Relaxed surfaces of YAl2Si2 (P-3m1)

Miller indices refer to the conventional cell with roughly a = 4.2 Å, c = 6.6 Å. A slab's termination, or an adsorbate's site, needn't be the most stable one. Unless it was free, the lattice is the bulk crystal's, which may come from another functional.

A (01-11) slab (10 Al, 10 Si and 5 Y atoms), relaxed in r2SCAN:
25
Lattice="4.1786 0 0 -2.0893 7.5443 0 0 0 29.9624" pbc="T T F"
Al 2.089 4.379 8.066
Si 0 5.547 8.368
Si 2.089 2.053 8.69
Y 0 0.038 8.795
Al 0 3.201 9.591
Al 0 6.055 10.833
Si 2.089 7.2 11.608
Y 2.089 1.777 11.8
Si 0 3.857 12.028
Al 2.089 4.977 12.797
Al 0 0.233 14.011
Si 2.089 1.379 14.741
Y 0 3.472 14.981
Si 2.089 5.564 15.222
Al 0 6.71 15.951
Al 2.089 1.967 17.165
Si 0 3.087 17.935
Y 2.089 5.166 18.163
Si 0 7.288 18.355
Al 0 0.888 19.129
Al 0 3.742 20.371
Y 0 6.905 21.167
Si 2.089 4.89 21.272
Si 0 1.396 21.594
Al 2.089 2.564 21.896

A (0001) slab (4 Al, 4 Si and 2 Y atoms), relaxed in r2SCAN:
10
Lattice="4.1786 0 0 -2.0893 3.6187 0 0 0 26.657" pbc="T T F"
Al 0 2.412 7.77
Si 2.089 1.206 8.093
Y 0 0 10.024
Si 0 2.412 11.743
Al 2.089 1.206 12.384
Al 0 2.412 14.273
Si 2.089 1.206 14.914
Y 0 0 16.633
Si 0 2.412 18.564
Al 2.089 1.206 18.887

A (01-12) slab (12 Al, 12 Si and 6 Y atoms), relaxed in r2SCAN:
30
Lattice="4.1786 0 0 0 9.8082 0 0 0 28.4385" pbc="T T F"
Si 2.089 2.286 7.637
Al 0 3.691 7.859
Y 0 0.34 8.119
Al 0 6.386 8.083
Si 2.089 7.834 8.336
Si 0 4.807 10.186
Al 2.089 6.195 10.315
Y 2.089 2.806 10.526
Al 2.089 9.115 10.545
Si 0 0.652 10.977
Si 2.089 7.437 12.509
Al 0 8.769 12.841
Y 0 5.381 13.025
Al 0 1.958 13.109
Si 2.089 3.286 13.462
Si 0 0.257 14.976
Al 2.089 1.585 15.329
Y 2.089 7.971 15.414
Al 2.089 4.583 15.598
Si 0 5.914 15.93
Si 2.089 2.891 17.461
Y 0 0.737 17.912
Al 0 4.236 17.893
Al 0 7.157 18.124
Si 2.089 8.544 18.253
Si 0 5.518 20.103
Y 2.089 3.203 20.319
Al 2.089 6.966 20.356
Al 2.089 9.66 20.58
Si 0 1.257 20.801

A (01-13) slab (12 Al, 12 Si and 6 Y atoms), relaxed in r2SCAN:
30
Lattice="4.1786 0 0 -2.0893 12.7153 0 0 0 26.4202" pbc="T T F"
Si 2.089 2.011 7.674
Al 0 3.298 7.911
Y 0 0.195 8.532
Si 0 10.786 9.149
Al 2.089 9.349 9.179
Si 0 5.282 9.369
Al 2.089 6.687 9.376
Y 2.089 3.253 10.382
Al 0 12.487 11.077
Si 0 1.18 11.23
Al 0 9.528 11.379
Si 2.089 8.136 11.492
Y 0 6.216 12.197
Al 0 2.9 13.057
Si 2.089 4.286 13.139
Si 0 11.162 13.281
Al 2.089 12.549 13.364
Y 2.089 9.232 14.224
Si 0 7.312 14.929
Al 2.089 5.92 15.042
Si 0 1.553 15.19
Al 2.089 2.961 15.343
Y 0 12.195 16.039
Al 0 8.761 17.044
Si 2.089 10.167 17.051
Al 0 6.099 17.241
Si 2.089 4.662 17.272
Y 0 2.538 17.888
Al 2.089 12.15 18.509
Si 2.089 0.722 18.746
